Relaxed structures from a DFT study of acetic acid adsorbed on bare bixbyite In2O3(111)

They can include metastable forms and reference structures, such as a clean host or a free molecule. Learned potentials proposed many of the starting structures, and made any amorphous part.

A slab (2 C, 4 H, 48 In and 74 O atoms), relaxed in r2SCAN+rVV10 with the first 40 atoms held:
128
Lattice="14.3236 0 0 -7.1618 12.4046 0 0 0 29" pbc="T T F"
O -0.072 6.263 5
O 1.769 9.211 5
O -1.705 9.331 5
O 3.417 6.011 5.369
O -3.668 6.436 5.37
O 0.243 12.359 5.369
O 10.505 0.03 5.508
O 8.788 2.981 5.468
O 1.933 3.287 5.507
O 5.347 3.3 5.468
O 7.343 6.12 5.468
O 9.039 9.083 5.508
In -0.003 8.268 5.784
In 6.966 1.944 5.857
In 9.152 5.06 5.857
In 5.36 5.396 5.857
In -1.804 5.543 5.966
In 3.259 8.071 5.965
In -1.462 11.191 5.966
In 10.611 2.016 6.104
In 3.6 2.203 6.105
In 1.517 5.307 6.093
In 7.268 8.181 6.105
In -3.327 8.433 6.094
In 1.802 11.065 6.093
In 0.326 2.225 6.333
In -5.4 11.005 6.333
In 5.066 11.575 6.333
O 1.904 0.682 6.372
O 12.775 1.308 6.37
O 6.798 10.41 6.373
O 5.116 0.781 6.595
O 11.085 4.04 6.595
O 5.277 7.579 6.595
O -0.346 4.232 6.854
O 3.665 9.989 6.854
O -3.326 10.585 6.854
O 1.596 7.308 7.069
O -1.633 7.364 7.07
O 0.03 10.133 7.069
O 7.218 2.2 7.957
O 5.453 5.052 7.959
O 8.798 5.148 7.952
O 10.518 1.811 8.233
O 3.472 2.386 8.233
O 7.489 8.204 8.235
O 1.938 4.862 8.363
O -3.91 8.298 8.367
O 1.972 11.637 8.374
O 0.307 1.985 8.466
O -5.596 11.137 8.469
O 5.277 11.679 8.47
In 2.044 0.824 8.817
In 5.351 1.293 8.75
In 12.581 1.359 8.831
In 10.527 3.983 8.75
In 5.603 7.126 8.754
In 6.85 10.22 8.828
In 0.001 4.13 8.969
In 7.159 4.134 8.972
In -3.568 10.334 8.978
In 3.571 10.333 8.977
In 1.74 6.908 9.114
In -2.038 7.454 9.131
In 0.288 10.451 9.124
In 8.717 1.141 9.188
In 3.793 4.281 9.19
In 8.976 6.975 9.18
O -0.296 6.263 9.454
O 1.863 8.996 9.493
O -1.576 9.556 9.521
O -1.935 3.398 9.582
O 5.18 9.031 9.582
O -3.256 12.385 9.568
O 6.834 0.07 9.706
O 10.837 5.87 9.694
O 3.802 6.458 9.713
O 5.512 3.114 9.989
O 8.863 3.215 9.987
O 7.101 6.07 9.986
O 1.624 0.907 10.873
O 12.723 0.959 10.883
O 7.127 10.547 10.882
O 0.34 4.028 11.092
O -3.851 10.104 11.092
O 3.487 10.681 11.1
O 9.045 0.69 11.35
O 9.203 7.488 11.341
O 3.237 4.228 11.351
O -1.91 7.543 11.439
In -0.331 6.036 11.591
O 1.544 6.954 11.584
In 2.076 9.098 11.628
O 0.336 10.248 11.639
In -1.806 9.639 11.712
In 7.058 0.084 11.831
In 10.733 6.071 11.819
In 3.708 6.254 11.841
In -3.838 12.257 11.806
In -1.525 2.963 11.856
In 5.352 9.606 11.854
In 11.059 0.194 11.982
In 1.797 2.729 11.982
In 8.624 9.482 11.965
In 8.96 2.877 12.086
In 5.167 3.208 12.089
In 7.361 6.326 12.082
In 14.318 0.002 12.16
O 3.81 8.239 12.445
O -1.89 11.643 12.412
O 6.979 2.153 12.485
O -1.932 4.983 12.459
O 8.985 4.975 12.482
O 5.535 5.291 12.48
O 3.654 1.838 12.595
O 10.901 2.255 12.587
O 6.921 8.318 12.583
O 0.067 2.003 12.953
O -5.454 11.347 12.96
O 5.389 11.46 12.953
O -2.513 8.954 13.856
H -4.191 11.079 14.634
H -2.492 11.502 14.631
C -2.904 9.458 14.911
C -3.229 10.878 15.139
H -2.89 7.765 15.709
O -3.105 8.675 15.969
H -3.315 11.102 16.197

A slab (2 C, 4 H, 48 In and 74 O atoms), relaxed in r2SCAN+rVV10 with the first 40 atoms held:
128
Lattice="14.3236 0 0 -7.1618 12.4046 0 0 0 29" pbc="T T F"
O -0.072 6.263 5
O 1.769 9.211 5
O -1.705 9.331 5
O 3.417 6.011 5.369
O -3.668 6.436 5.37
O 0.243 12.359 5.369
O 10.505 0.03 5.508
O 8.788 2.981 5.468
O 1.933 3.287 5.507
O 5.347 3.3 5.468
O 7.343 6.12 5.468
O 9.039 9.083 5.508
In -0.003 8.268 5.784
In 6.966 1.944 5.857
In 9.152 5.06 5.857
In 5.36 5.396 5.857
In -1.804 5.543 5.966
In 3.259 8.071 5.965
In -1.462 11.191 5.966
In 10.611 2.016 6.104
In 3.6 2.203 6.105
In 1.517 5.307 6.093
In 7.268 8.181 6.105
In -3.327 8.433 6.094
In 1.802 11.065 6.093
In 0.326 2.225 6.333
In -5.4 11.005 6.333
In 5.066 11.575 6.333
O 1.904 0.682 6.372
O 12.775 1.308 6.37
O 6.798 10.41 6.373
O 5.116 0.781 6.595
O 11.085 4.04 6.595
O 5.277 7.579 6.595
O -0.346 4.232 6.854
O 3.665 9.989 6.854
O -3.326 10.585 6.854
O 1.596 7.308 7.069
O -1.633 7.364 7.07
O 0.03 10.133 7.069
O 5.431 5.039 7.947
O 8.785 5.128 7.941
O 7.22 2.202 7.95
O 10.518 1.814 8.229
O 3.465 2.381 8.232
O 7.478 8.205 8.228
O -3.912 8.304 8.348
O 1.934 4.86 8.36
O 1.979 11.634 8.379
O 0.313 1.982 8.476
O -5.593 11.138 8.473
O 5.304 11.668 8.48
In 5.361 1.296 8.737
In 2.046 0.82 8.8
In 12.574 1.363 8.805
In 10.531 3.993 8.763
In 5.593 7.126 8.751
In 6.88 10.212 8.877
In -0.002 4.139 8.968
In 7.143 4.125 8.968
In -3.575 10.322 8.989
In 3.584 10.335 8.984
In 1.735 6.912 9.113
In 8.967 6.947 9.112
In -2.048 7.451 9.133
In 0.283 10.45 9.136
In 8.72 1.142 9.183
In 3.787 4.282 9.182
O -0.292 6.263 9.448
O 1.878 8.998 9.49
O -1.598 9.573 9.541
O -3.25 12.388 9.543
O -1.929 3.391 9.576
O 5.212 9.041 9.621
O 6.839 0.081 9.7
O 10.841 5.87 9.696
O 3.792 6.466 9.708
O 5.497 3.103 9.986
O 8.861 3.212 9.979
O 7.041 6.037 9.962
O 1.642 0.848 10.891
O 12.689 0.965 10.857
O 7.238 10.518 10.958
O 0.325 4.029 11.098
O -3.886 10.18 11.143
O 3.506 10.679 11.109
O 9.106 7.452 11.156
O 9.054 0.703 11.346
O 3.223 4.224 11.337
O -1.915 7.552 11.392
In -0.353 6.05 11.588
O 1.535 6.959 11.586
In 2.083 9.103 11.627
O 0.352 10.266 11.598
In -3.739 12.312 11.735
In 7.082 0.1 11.829
In -1.554 2.995 11.848
In 3.688 6.254 11.836
In -1.794 9.647 11.759
In 10.693 6.188 11.868
In 5.387 9.586 11.877
In 14.265 0.021 12.048
In 11.046 0.193 11.985
In 1.783 2.731 11.968
In 8.72 9.329 12.039
In 8.969 2.908 12.081
In 5.171 3.22 12.085
In 7.341 6.309 12.05
O -1.965 5.013 12.444
O 3.82 8.238 12.442
O -1.866 11.681 12.391
O 6.987 2.176 12.47
O 8.974 4.997 12.468
O 5.51 5.295 12.482
O 3.64 1.855 12.589
O 10.901 2.254 12.593
O 6.947 8.3 12.637
O 0.054 1.977 12.918
O 5.413 11.463 12.938
O -5.448 11.366 13.074
O -4.059 8.065 13.482
O -2.098 9.077 13.875
H -5.408 11.47 14.031
C -3.066 8.361 14.233
H -2.845 6.697 15.514
C -3.044 7.768 15.613
H -4.024 7.867 16.078
H -2.27 8.22 16.227

A slab (2 C, 4 H, 48 In and 74 O atoms), relaxed in r2SCAN+rVV10 with the first 40 atoms held:
128
Lattice="14.3236 0 0 -7.1618 12.4046 0 0 0 29" pbc="T T F"
O -0.072 6.263 5
O 1.769 9.211 5
O -1.705 9.331 5
O 3.417 6.011 5.369
O -3.668 6.436 5.37
O 0.243 12.359 5.369
O 10.505 0.03 5.508
O 8.788 2.981 5.468
O 1.933 3.287 5.507
O 5.347 3.3 5.468
O 7.343 6.12 5.468
O 9.039 9.083 5.508
In -0.003 8.268 5.784
In 6.966 1.944 5.857
In 9.152 5.06 5.857
In 5.36 5.396 5.857
In -1.804 5.543 5.966
In 3.259 8.071 5.965
In -1.462 11.191 5.966
In 10.611 2.016 6.104
In 3.6 2.203 6.105
In 1.517 5.307 6.093
In 7.268 8.181 6.105
In -3.327 8.433 6.094
In 1.802 11.065 6.093
In 0.326 2.225 6.333
In -5.4 11.005 6.333
In 5.066 11.575 6.333
O 1.904 0.682 6.372
O 12.775 1.308 6.37
O 6.798 10.41 6.373
O 5.116 0.781 6.595
O 11.085 4.04 6.595
O 5.277 7.579 6.595
O -0.346 4.232 6.854
O 3.665 9.989 6.854
O -3.326 10.585 6.854
O 1.596 7.308 7.069
O -1.633 7.364 7.07
O 0.03 10.133 7.069
O 7.208 2.228 7.941
O 8.808 5.177 7.947
O 5.456 5.046 7.95
O 10.526 1.822 8.227
O 3.47 2.384 8.23
O 7.489 8.208 8.232
O 1.983 11.636 8.348
O 1.922 4.87 8.379
O -3.922 8.295 8.36
O 0.287 1.972 8.48
O -5.604 11.138 8.476
O 5.278 11.675 8.473
In 5.601 7.11 8.736
In 2.052 0.829 8.804
In 5.352 1.284 8.762
In 10.534 3.994 8.751
In 6.847 10.219 8.799
In 12.562 1.336 8.879
In -0.006 4.129 8.984
In 7.16 4.152 8.968
In -3.579 10.333 8.968
In 3.562 10.336 8.988
In 8.692 1.161 9.112
In 1.744 6.931 9.136
In -2.046 7.442 9.114
In 0.313 10.449 9.132
In 3.788 4.277 9.183
In 8.975 6.979 9.182
O -1.594 9.522 9.449
O -0.31 6.275 9.49
O 1.925 8.998 9.541
O 5.189 9.021 9.542
O -1.94 3.366 9.621
O -3.263 12.375 9.576
O 6.822 0.076 9.695
O 10.862 5.883 9.708
O 3.81 6.437 9.7
O 5.511 3.12 9.979
O 8.867 3.284 9.962
O 7.098 6.088 9.986
O 1.65 0.929 10.856
O 7.073 10.554 10.89
O 12.649 0.872 10.959
O 0.331 4.024 11.109
O -3.838 10.104 11.098
O 3.596 10.676 11.142
O 9.059 0.788 11.156
O 3.24 4.208 11.346
O 9.206 7.497 11.337
O 0.334 10.284 11.394
In -0.321 6.045 11.627
O 1.55 6.963 11.599
O -1.905 7.592 11.585
In -1.748 9.682 11.588
In 5.368 9.483 11.735
In 10.731 6.079 11.836
In 3.705 6.217 11.829
In 2.088 9.131 11.759
In -3.794 12.248 11.847
In 7.171 0.046 11.866
In -1.556 2.942 11.877
In 0.045 0.036 12.048
In 10.878 0.183 12.041
In 1.803 2.738 11.985
In 8.633 9.491 11.968
In 8.953 2.888 12.05
In 5.193 3.18 12.081
In 7.362 6.313 12.085
O -1.94 4.974 12.442
O 3.886 8.176 12.39
O -1.84 11.597 12.444
O 7 2.13 12.468
O 8.99 4.981 12.482
O 5.551 5.261 12.47
O 3.66 1.833 12.593
O 10.873 2.235 12.636
O 6.946 8.32 12.589
O 0.057 1.981 12.938
O -5.479 11.365 12.918
O 5.404 11.434 13.074
O 1.865 11.885 13.484
O 1.753 9.681 13.875
H 5.474 11.346 14.031
C 1.628 10.877 14.236
H 0.097 11.531 15.537
C 1.12 11.155 15.623
H 1.71 11.946 16.084
H 1.123 10.257 16.233

A slab (48 In and 72 O atoms), relaxed in r2SCAN+rVV10 with the first 40 atoms held:
120
Lattice="14.3236 0 0 -7.1618 12.4046 0 0 0 25" pbc="T T F"
O -0.072 6.263 5
O 1.769 9.211 5
O -1.705 9.331 5
O 3.417 6.011 5.369
O -3.668 6.436 5.37
O 0.243 12.359 5.369
O 10.505 0.03 5.508
O 8.788 2.981 5.468
O 1.933 3.287 5.507
O 5.347 3.3 5.468
O 7.343 6.12 5.468
O 9.039 9.083 5.508
In -0.003 8.268 5.784
In 6.966 1.944 5.857
In 9.152 5.06 5.857
In 5.36 5.396 5.857
In -1.804 5.543 5.966
In 3.259 8.071 5.965
In -1.462 11.191 5.966
In 10.611 2.016 6.104
In 3.6 2.203 6.105
In 1.517 5.307 6.093
In 7.268 8.181 6.105
In -3.327 8.433 6.094
In 1.802 11.065 6.093
In 0.326 2.225 6.333
In -5.4 11.005 6.333
In 5.066 11.575 6.333
O 1.904 0.682 6.372
O 12.775 1.308 6.37
O 6.798 10.41 6.373
O 5.116 0.781 6.595
O 11.085 4.04 6.595
O 5.277 7.579 6.595
O -0.346 4.232 6.854
O 3.665 9.989 6.854
O -3.326 10.585 6.854
O 1.596 7.308 7.069
O -1.633 7.364 7.07
O 0.03 10.133 7.069
O 7.218 2.198 7.959
O 5.453 5.051 7.959
O 8.806 5.152 7.959
O 10.517 1.814 8.234
O 3.471 2.385 8.235
O 7.489 8.201 8.235
O 1.93 4.866 8.37
O -3.915 8.296 8.37
O 1.977 11.643 8.37
O 0.309 1.988 8.467
O -5.597 11.138 8.468
O 5.28 11.679 8.468
In 2.046 0.824 8.829
In 5.348 1.29 8.755
In 12.582 1.36 8.83
In 10.528 3.987 8.755
In 5.602 7.124 8.755
In 6.85 10.217 8.829
In -0.003 4.133 8.975
In 7.159 4.133 8.974
In -3.583 10.336 8.975
In 3.578 10.336 8.974
In 1.737 6.908 9.118
In -2.05 7.443 9.119
In 0.306 10.455 9.118
In 8.716 1.143 9.193
In 3.791 4.28 9.193
In 8.97 6.977 9.193
O -0.314 6.28 9.482
O 1.875 8.993 9.482
O -1.569 9.533 9.482
O -1.935 3.401 9.577
O 5.179 9.028 9.578
O -3.251 12.376 9.578
O 6.829 0.065 9.714
O 10.847 5.882 9.714
O 3.801 6.453 9.714
O 5.512 3.115 9.989
O 8.865 3.216 9.989
O 7.101 6.069 9.989
O 1.629 0.903 10.879
O 12.723 0.96 10.879
O 7.127 10.539 10.878
O 0.341 4.036 11.095
O -3.84 10.087 11.095
O 3.491 10.683 11.095
O 9.041 0.688 11.353
O 3.234 4.226 11.354
O 9.202 7.486 11.353
In -0.331 6.042 11.616
O 1.543 6.959 11.581
O -1.909 7.584 11.579
In 2.09 9.097 11.616
In -1.766 9.667 11.616
O 0.359 10.262 11.58
In 7.051 0.086 11.843
In 10.719 6.064 11.843
In 3.707 6.251 11.844
In -1.522 2.96 11.856
In 5.355 9.607 11.854
In -3.84 12.239 11.855
In 11.059 0.196 11.982
In 1.799 2.725 11.983
In 8.62 9.48 11.981
In 8.958 2.871 12.09
In 5.166 3.207 12.091
In 7.353 6.323 12.09
In 14.321 -0.001 12.162
O -1.939 4.979 12.441
O 3.814 8.237 12.44
O -1.883 11.59 12.441
O 6.975 2.147 12.479
O 8.972 4.967 12.479
O 5.531 5.287 12.479
O 3.662 1.831 12.579
O 10.901 2.256 12.579
O 6.914 8.313 12.579
O 0.067 2.004 12.948
O -5.463 11.341 12.948
O 5.388 11.461 12.947
